Relaxed structures from a DFT study of P on Ga's site at the As core of the 90° Shockley partial in GaAs (F-43m)

They can include metastable forms and reference structures, such as a clean host or a free molecule. Learned potentials proposed many of the starting structures, and made any amorphous part.

The defect in the dipole's cell (As288Ga287P), relaxed in r2SCAN:
576
Lattice="19.6274 -19.6999 0.0151 21.968 19.6999 -0.0305 0 0 16.0337" pbc="T T T"
As 20.43 -16.83 0.012
Ga 22.721 -16.001 0.012
As 15.676 -13.534 0.011
As 22.619 -13.54 0.006
Ga 17.997 -12.716 0.014
As 10.973 -10.251 0.025
As 17.965 -10.255 0.005
As 20.33 -6.969 0.003
As 27.206 -6.988 0
Ga 29.509 -6.2 0.019
Ga 8.597 -6.114 0.018
Ga 22.648 -6.145 0.004
As 8.504 -3.658 0.017
As 22.768 -3.686 0
As 29.564 -3.742 0.011
Ga 3.81 -2.867 0.015
Ga 18.191 -2.859 0.002
As 18.536 -0.416 0.002
Ga 1.107 0.411 0.024
As 35.443 2.824 0.004
As 21.143 2.877 -0.003
As 14.36 2.998 -0.01
Ga 23.473 3.713 -0.006
Ga 37.754 3.707 -0.012
Ga 16.641 3.75 -0.001
As 30.599 6.107 0.031
As 16.71 6.185 0.005
As 23.582 6.167 -0.002
Ga 19.002 6.991 -0.003
Ga 25.911 6.98 0.002
Ga 32.934 6.96 0.001
As 12.133 9.407 -0.013
As 19.022 9.437 0.002
As 25.946 9.44 -0.001
Ga 14.429 10.202 0.025
Ga 21.319 10.265 -0.007
Ga 28.272 10.264 0.011
As 21.28 12.719 -0.01
As 28.247 12.727 -0.006
Ga 16.687 13.461 -0.01
Ga 23.583 13.543 -0.012
As 23.473 15.998 -0.021
Ga 18.848 16.796 -0.02
As 3.448 -0.417 0.08
Ga 7.908 0.396 0.058
Ga 30.585 3.621 0.085
As 14.404 12.641 0.067
Ga 31.874 -3.016 0.213
Ga 13.889 0.616 0.269
As 32.429 -0.628 0.719
Ga 11.645 0.607 1.302
As 34.721 -0.616 1.744
Ga 12.182 -6.048 1.942
As 12.243 -3.567 1.852
As 28.791 -0.472 1.947
Ga 24.328 0.429 1.932
As 10.969 2.928 1.894
Ga 8.701 7.009 1.944
As 16.98 -16.818 2.012
Ga 19.285 -15.989 2.017
As 19.168 -13.536 2.014
As 26.041 -13.505 1.987
Ga 14.469 -12.743 2.017
Ga 21.473 -12.714 2.008
As 14.465 -10.261 2.008
As 21.437 -10.258 1.995
As 28.305 -10.26 1.989
Ga 30.615 -9.511 2.001
Ga 9.812 -9.385 2.032
Ga 16.8 -9.432 2.015
Ga 23.739 -9.43 2.004
As 30.607 -7.083 2.007
As 16.843 -6.965 2.018
As 23.772 -6.978 2.006
As 9.831 -6.894 2.017
Ga 19.179 -6.15 2.012
Ga 26.077 -6.171 2.001
As 5.025 -3.669 2.027
As 19.308 -3.69 2.015
As 26.169 -3.715 1.997
Ga 35.105 -3.036 2.007
Ga 21.644 -2.854 2.001
Ga 28.472 -2.93 2.012
Ga 14.687 -2.811 1.977
As 21.974 -0.406 1.984
Ga 17.501 0.415 2.033
Ga 39.271 0.429 1.973
As 4.236 2.87 2.001
As 17.716 2.872 2.005
As 24.637 2.876 1.987
Ga 34.153 3.575 2.009
Ga 20.018 3.702 2.004
Ga 27.008 3.672 1.998
Ga 6.49 3.753 1.96
Ga 13.212 3.817 1.968
As 27.087 6.141 2
As 34.099 6.075 1.995
As 13.269 6.235 2.001
As 20.127 6.156 2.003
Ga 29.434 6.947 2.041
Ga 15.573 6.983 2.009
Ga 22.434 6.99 2.002
As 15.581 9.418 2.024
As 22.47 9.447 2.001
As 29.459 9.434 2.016
Ga 17.87 10.239 2.007
Ga 24.785 10.273 2.001
As 17.831 12.686 2.006
As 24.761 12.733 1.996
Ga 20.116 13.522 1.996
Ga 27.08 13.571 2.002
As 20.004 15.975 1.984
Ga 22.284 16.814 1.981
As 21.956 19.27 1.987
Ga 32.892 -6.305 2.113
Ga 7.346 -2.792 2.064
As 15.213 -0.401 2.059
Ga 4.649 0.421 2.067
As 31.707 2.773 2.136
As 32.855 -3.874 2.237
As 7.032 -0.339 2.203
Ga 31.037 0.396 2.45
As 11.756 -0.361 3.632
Ga 11.193 -2.749 3.912
As 38.075 -0.431 3.915
Ga 27.649 0.407 3.904
Ga 35.692 0.414 3.881
Ga 9.858 3.799 3.923
As 9.844 6.231 3.941
As 20.438 -16.826 4.019
Ga 22.729 -15.995 4.022
As 15.674 -13.543 4.015
As 22.615 -13.542 4.015
Ga 17.997 -12.72 4.015
Ga 24.907 -12.721 4.007
As 10.981 -10.259 4.026
As 17.971 -10.261 4.013
As 24.86 -10.274 4.008
Ga 27.158 -9.479 3.997
Ga 13.305 -9.386 4.005
Ga 20.29 -9.44 4.011
As 20.331 -6.981 4.01
As 27.159 -7.045 4.005
As 13.326 -6.897 3.983
Ga 29.469 -6.334 4.01
Ga 15.683 -6.108 4.02
Ga 22.642 -6.149 4.006
Ga 8.676 -5.999 4.027
As 29.461 -3.919 3.999
As 36.235 -3.769 4.031
As 22.762 -3.695 4.002
As 15.781 -3.643 4.03
As 8.701 -3.492 4.031
Ga 3.784 -2.878 4.019
Ga 25.076 -2.872 3.998
Ga 18.163 -2.848 4.017
As 3.442 -0.424 4.018
As 25.349 -0.419 3.973
Ga 1.125 0.418 3.996
Ga 14.056 0.393 4.046
Ga 20.873 0.423 4.022
As 28.149 2.831 4.024
As 14.285 2.867 3.956
As 21.155 2.874 4.003
As 35.414 2.857 3.996
As 7.573 2.999 3.99
Ga 16.579 3.685 4.001
Ga 23.485 3.706 3.995
Ga 37.752 3.698 3.979
As 16.68 6.139 4.011
As 23.594 6.167 4
Ga 32.939 6.948 4.008
Ga 12.135 7.014 4.002
Ga 18.979 6.962 4.005
Ga 25.924 6.99 4.001
As 12.129 9.441 4.009
As 19.01 9.414 4.006
As 25.966 9.459 4.001
Ga 14.439 10.191 4.037
Ga 21.307 10.251 4.005
Ga 28.296 10.304 4.01
As 21.271 12.706 4
As 28.308 12.787 3.999
Ga 16.688 13.48 4.018
Ga 23.572 13.532 3.996
As 23.455 15.986 3.987
Ga 18.85 16.817 3.981
As 18.525 -0.405 4.075
Ga 30.569 3.614 4.131
As 30.595 6.1 4.072
As 14.422 12.62 4.077
Ga 31.671 -3.044 4.239
Ga 8.07 0.609 4.289
As 31.156 -0.64 4.763
Ga 10.309 0.598 5.326
As 28.854 -0.621 5.764
As 34.776 -0.481 5.928
Ga 39.248 0.417 5.93
As 10.94 2.921 5.905
As 16.957 -16.827 6.017
Ga 19.27 -16.001 6.02
As 19.159 -13.544 6.021
As 26.04 -13.503 6.027
Ga 14.506 -12.701 6.019
Ga 21.465 -12.723 6.023
As 21.428 -10.266 6.03
As 28.307 -10.261 6
As 14.484 -10.234 6.007
Ga 30.61 -9.486 6.028
Ga 9.813 -9.39 6.028
Ga 16.816 -9.423 6.015
Ga 23.73 -9.441 6.012
As 30.604 -7.056 6.037
As 16.857 -6.964 6.011
As 23.757 -6.991 6.012
As 9.83 -6.9 6.029
Ga 26.062 -6.201 6.01
Ga 12.178 -6.05 6.008
Ga 19.189 -6.15 6.012
As 26.128 -3.754 6.01
As 5 -3.7 6.015
As 19.319 -3.694 6.009
As 12.23 -3.564 6.005
Ga 28.427 -3.025 5.984
Ga 21.654 -2.86 6.009
Ga 35.077 -2.944 6.017
Ga 7.307 -2.811 6.014
As 21.989 -0.414 6.017
Ga 24.307 0.441 5.997
As 4.232 2.876 6.013
As 17.695 2.868 6.01
As 24.62 2.886 6.008
Ga 13.231 3.71 5.969
Ga 20.012 3.69 6.003
Ga 26.976 3.701 6.001
Ga 34.233 3.691 6.038
Ga 6.497 3.756 6.019
As 20.122 6.149 6.008
As 13.256 6.16 5.99
As 27.076 6.162 6.013
As 34.152 6.154 6.011
Ga 8.707 7 5.963
Ga 15.553 6.957 6.017
Ga 22.432 6.978 6.004
Ga 29.418 6.976 6.047
As 15.574 9.399 6.038
As 22.467 9.436 6.006
As 29.453 9.452 6.02
Ga 17.867 10.219 6.011
Ga 24.782 10.258 6.005
As 17.839 12.665 6.009
As 24.751 12.717 5.999
Ga 20.116 13.528 6.002
Ga 27.067 13.547 5.997
As 20.004 15.985 5.989
Ga 22.287 16.824 5.99
As 21.973 19.283 5.966
Ga 32.899 -6.293 6.09
Ga 14.643 -2.783 6.057
As 6.749 -0.402 6.094
Ga 4.47 0.412 6.055
Ga 17.325 0.423 6.07
As 31.907 2.824 6.15
As 32.866 -3.859 6.17
As 14.933 -0.333 6.197
Ga 32.547 0.44 6.456
As 10.199 -0.388 7.636
Ga 10.816 -2.774 7.912
As 25.507 -0.417 7.939
Ga 27.9 0.42 7.896
Ga 35.925 0.387 7.888
Ga 9.873 3.768 7.925
As 20.429 -16.83 8.026
Ga 22.721 -16 8.027
As 15.675 -13.534 8.028
As 22.618 -13.539 8.027
Ga 17.997 -12.715 8.026
Ga 24.902 -12.678 8.019
As 10.972 -10.251 8.035
As 17.964 -10.254 8.029
As 24.874 -10.232 8.019
Ga 13.304 -9.415 8.012
Ga 20.276 -9.423 8.034
Ga 27.183 -9.437 8.004
As 20.329 -6.968 8.025
As 27.205 -6.989 8.014
As 13.359 -6.942 7.991
Ga 29.507 -6.202 8.033
Ga 8.597 -6.114 8.034
Ga 15.711 -6.142 8.022
Ga 22.648 -6.145 8.017
As 36.226 -3.797 8.003
As 8.504 -3.658 8.034
As 15.835 -3.685 8.013
As 22.767 -3.686 8.018
As 29.561 -3.746 8.027
Ga 3.81 -2.867 8.031
Ga 18.191 -2.858 8.015
Ga 25.088 -2.859 8.011
As 18.537 -0.416 8.014
As 38.222 -0.44 7.966
Ga 1.105 0.411 8.038
Ga 20.856 0.429 7.999
As 35.442 2.824 8.021
As 7.629 2.878 7.998
As 21.143 2.877 8.011
As 28.185 2.859 7.982
As 14.36 2.998 8.007
Ga 23.473 3.713 8.009
Ga 37.754 3.707 8.006
Ga 16.641 3.75 8.016
As 30.598 6.107 8.046
As 9.84 6.202 7.96
As 16.71 6.185 8.021
As 23.582 6.167 8.013
Ga 12.138 6.976 7.991
Ga 19.003 6.991 8.014
Ga 25.911 6.98 8.018
Ga 32.934 6.96 8.015
As 12.133 9.407 8.002
As 19.022 9.437 8.019
As 25.946 9.44 8.015
Ga 14.429 10.202 8.041
Ga 21.319 10.265 8.01
Ga 28.272 10.264 8.026
As 21.28 12.719 8.007
As 28.247 12.727 8.011
Ga 16.687 13.461 8.006
Ga 23.583 13.543 8.004
As 23.473 15.998 7.995
Ga 18.847 16.796 7.996
As 3.446 -0.417 8.094
Ga 7.908 0.396 8.074
Ga 30.585 3.621 8.1
As 14.403 12.641 8.083
Ga 31.869 -3.017 8.227
Ga 13.89 0.616 8.285
As 32.422 -0.631 8.731
Ga 11.645 0.607 9.319
As 34.715 -0.617 9.762
As 12.243 -3.567 9.868
Ga 24.33 0.434 9.949
As 10.97 2.929 9.911
As 16.976 -16.824 10.03
Ga 19.283 -15.998 10.031
As 19.159 -13.545 10.029
As 26.046 -13.509 10.003
Ga 14.463 -12.748 10.032
Ga 21.467 -12.741 10.04
As 14.452 -10.265 10.021
As 21.463 -10.274 10.028
As 28.308 -10.26 10.002
Ga 30.618 -9.511 10.016
Ga 9.815 -9.386 10.046
Ga 16.784 -9.443 10.029
Ga 23.763 -9.415 10.037
As 30.607 -7.083 10.023
As 16.852 -6.972 10.043
As 23.779 -6.966 10.022
As 9.83 -6.895 10.033
Ga 26.085 -6.166 10.015
Ga 19.184 -6.136 10.026
Ga 12.181 -6.048 9.959
As 5.025 -3.669 10.043
As 19.307 -3.679 10.03
As 26.172 -3.71 10.016
Ga 35.105 -3.034 10.022
Ga 28.475 -2.928 10.028
Ga 14.687 -2.809 9.995
Ga 21.646 -2.847 10.017
As 28.792 -0.471 9.964
As 21.974 -0.4 10
Ga 17.502 0.413 10.047
Ga 39.27 0.424 9.989
As 4.238 2.867 10.014
As 17.717 2.87 10.02
As 24.638 2.88 10.003
Ga 34.151 3.571 10.025
Ga 6.492 3.749 9.977
Ga 20.019 3.701 10.02
Ga 27.01 3.675 10.014
Ga 13.212 3.817 9.985
As 27.088 6.144 10.016
As 34.095 6.073 10.01
As 13.269 6.236 10.017
As 20.127 6.155 10.019
Ga 8.705 7.008 9.961
Ga 15.573 6.982 10.026
Ga 22.434 6.989 10.019
As 15.58 9.418 10.041
As 22.471 9.447 10.017
As 29.461 9.435 10.031
Ga 17.869 10.239 10.024
Ga 24.785 10.273 10.018
As 17.831 12.686 10.023
As 24.761 12.733 10.012
Ga 20.115 13.522 10.012
Ga 27.08 13.57 10.018
As 20.003 15.975 10
Ga 22.283 16.813 9.997
As 21.956 19.269 10.002
Ga 32.891 -6.304 10.13
Ga 7.346 -2.792 10.081
As 15.213 -0.4 10.076
Ga 4.648 0.418 10.082
Ga 29.436 6.948 10.057
As 7.032 -0.339 10.219
As 31.706 2.772 10.152
As 32.854 -3.874 10.251
Ga 31.037 0.396 10.465
As 11.757 -0.361 11.649
Ga 11.194 -2.75 11.929
As 38.078 -0.434 11.935
Ga 27.657 0.421 11.918
Ga 35.691 0.403 11.895
Ga 9.858 3.798 11.94
As 20.437 -16.83 12.035
Ga 22.732 -16.011 12.038
As 15.645 -13.575 12.032
As 22.627 -13.558 12.031
Ga 17.965 -12.776 12.032
Ga 24.917 -12.728 12.024
As 10.979 -10.258 12.043
As 17.883 -10.341 12.031
As 24.879 -10.28 12.025
Ga 27.173 -9.476 12.014
Ga 13.301 -9.386 12.022
P 20.275 -9.427 12.028
As 27.163 -7.042 12.021
As 13.326 -6.897 12
As 20.387 -6.883 12.025
Ga 29.472 -6.333 12.027
Ga 15.684 -6.108 12.037
Ga 22.689 -6.094 12.023
Ga 8.675 -5.999 12.044
As 29.463 -3.917 12.016
As 36.235 -3.769 12.046
As 22.785 -3.653 12.019
As 15.782 -3.642 12.046
As 8.701 -3.492 12.048
Ga 3.784 -2.879 12.036
Ga 18.163 -2.844 12.034
Ga 25.094 -2.843 12.015
As 3.443 -0.424 12.035
As 25.361 -0.398 11.99
Ga 1.125 0.414 12.012
Ga 20.873 0.425 12.039
As 28.155 2.84 12.041
As 35.4 2.841 12.014
As 14.286 2.868 11.973
As 21.155 2.876 12.02
As 7.574 2.996 12.006
Ga 16.58 3.683 12.018
Ga 23.487 3.707 12.012
Ga 37.734 3.674 11.997
As 16.68 6.138 12.028
As 9.846 6.23 11.958
As 23.595 6.168 12.017
Ga 32.939 6.949 12.025
Ga 12.136 7.014 12.019
Ga 18.979 6.961 12.022
Ga 25.925 6.991 12.018
As 12.129 9.441 12.026
As 19.01 9.413 12.023
As 25.969 9.46 12.017
Ga 21.307 10.251 12.021
Ga 28.3 10.304 12.027
As 21.271 12.706 12.016
As 28.307 12.787 12.016
Ga 16.687 13.48 12.034
Ga 23.572 13.531 12.013
As 23.455 15.985 12.004
Ga 18.85 16.815 11.997
As 18.525 -0.402 12.092
Ga 14.056 0.394 12.063
Ga 30.573 3.617 12.148
As 30.597 6.103 12.089
Ga 14.438 10.192 12.054
As 14.422 12.621 12.094
Ga 31.673 -3.044 12.256
Ga 8.071 0.606 12.305
As 31.161 -0.64 12.781
Ga 10.31 0.597 13.343
As 28.857 -0.618 13.777
As 34.779 -0.486 13.947
Ga 39.252 0.413 13.949
As 10.94 2.921 13.922
As 16.954 -16.833 14.034
Ga 19.268 -16.01 14.04
As 19.15 -13.554 14.04
As 26.045 -13.506 14.044
Ga 21.461 -12.752 14.025
Ga 14.501 -12.706 14.037
As 21.454 -10.285 14.032
As 28.311 -10.262 14.02
As 14.47 -10.238 14.027
Ga 30.612 -9.485 14.047
Ga 9.815 -9.39 14.048
Ga 16.799 -9.434 14.036
Ga 23.754 -9.427 14.014
As 16.866 -6.972 14.018
As 23.764 -6.98 14.029
As 9.83 -6.9 14.046
Ga 26.071 -6.196 14.029
Ga 12.177 -6.051 14.024
Ga 19.195 -6.138 14.031
As 5 -3.7 14.032
As 19.319 -3.685 14.028
As 26.134 -3.749 14.026
As 12.231 -3.564 14.022
Ga 28.431 -3.022 14.002
Ga 21.656 -2.853 14.027
Ga 35.08 -2.948 14.036
Ga 7.307 -2.812 14.031
As 21.99 -0.408 14.036
Ga 24.309 0.446 14.015
As 4.234 2.872 14.033
As 17.696 2.867 14.028
As 24.621 2.889 14.026
Ga 13.231 3.71 13.986
Ga 20.013 3.689 14.021
Ga 26.978 3.704 14.019
Ga 6.499 3.752 14.036
As 20.122 6.148 14.025
As 13.256 6.16 14.007
As 27.077 6.164 14.03
As 34.148 6.151 14.03
Ga 8.71 6.999 13.98
Ga 15.553 6.956 14.033
Ga 22.433 6.978 14.021
As 22.468 9.435 14.023
As 29.455 9.453 14.039
Ga 17.867 10.219 14.028
Ga 24.783 10.258 14.022
As 17.838 12.665 14.026
As 24.751 12.716 14.016
Ga 20.116 13.527 14.019
Ga 27.067 13.547 14.014
As 20.005 15.985 14.006
Ga 22.288 16.822 14.007
As 21.976 19.281 13.985
As 30.604 -7.055 14.055
Ga 32.9 -6.293 14.108
Ga 14.643 -2.781 14.073
As 6.75 -0.403 14.111
Ga 4.47 0.409 14.073
Ga 17.326 0.422 14.089
Ga 34.229 3.688 14.056
Ga 29.42 6.976 14.065
As 15.573 9.398 14.054
As 32.867 -3.86 14.188
As 14.933 -0.331 14.214
As 31.905 2.822 14.169
Ga 32.553 0.44 14.473
As 10.199 -0.388 15.653
Ga 10.816 -2.774 15.929
Ga 27.901 0.42 15.912
Ga 35.929 0.388 15.902
Ga 9.872 3.768 15.942
Ga 24.902 -12.678 16.031
As 24.875 -10.232 16.03
Ga 13.304 -9.415 16.034
Ga 20.276 -9.424 16.03
Ga 27.184 -9.436 16.023
As 13.36 -6.942 16.006
Ga 15.711 -6.142 16.028
As 36.228 -3.798 16.022
As 15.835 -3.686 16.027
Ga 25.088 -2.859 16.026
As 25.508 -0.417 15.955
As 38.225 -0.44 15.985
Ga 20.856 0.429 16.019
As 7.628 2.878 16.017
As 28.185 2.859 16
As 9.84 6.202 15.979
Ga 12.138 6.976 16.009
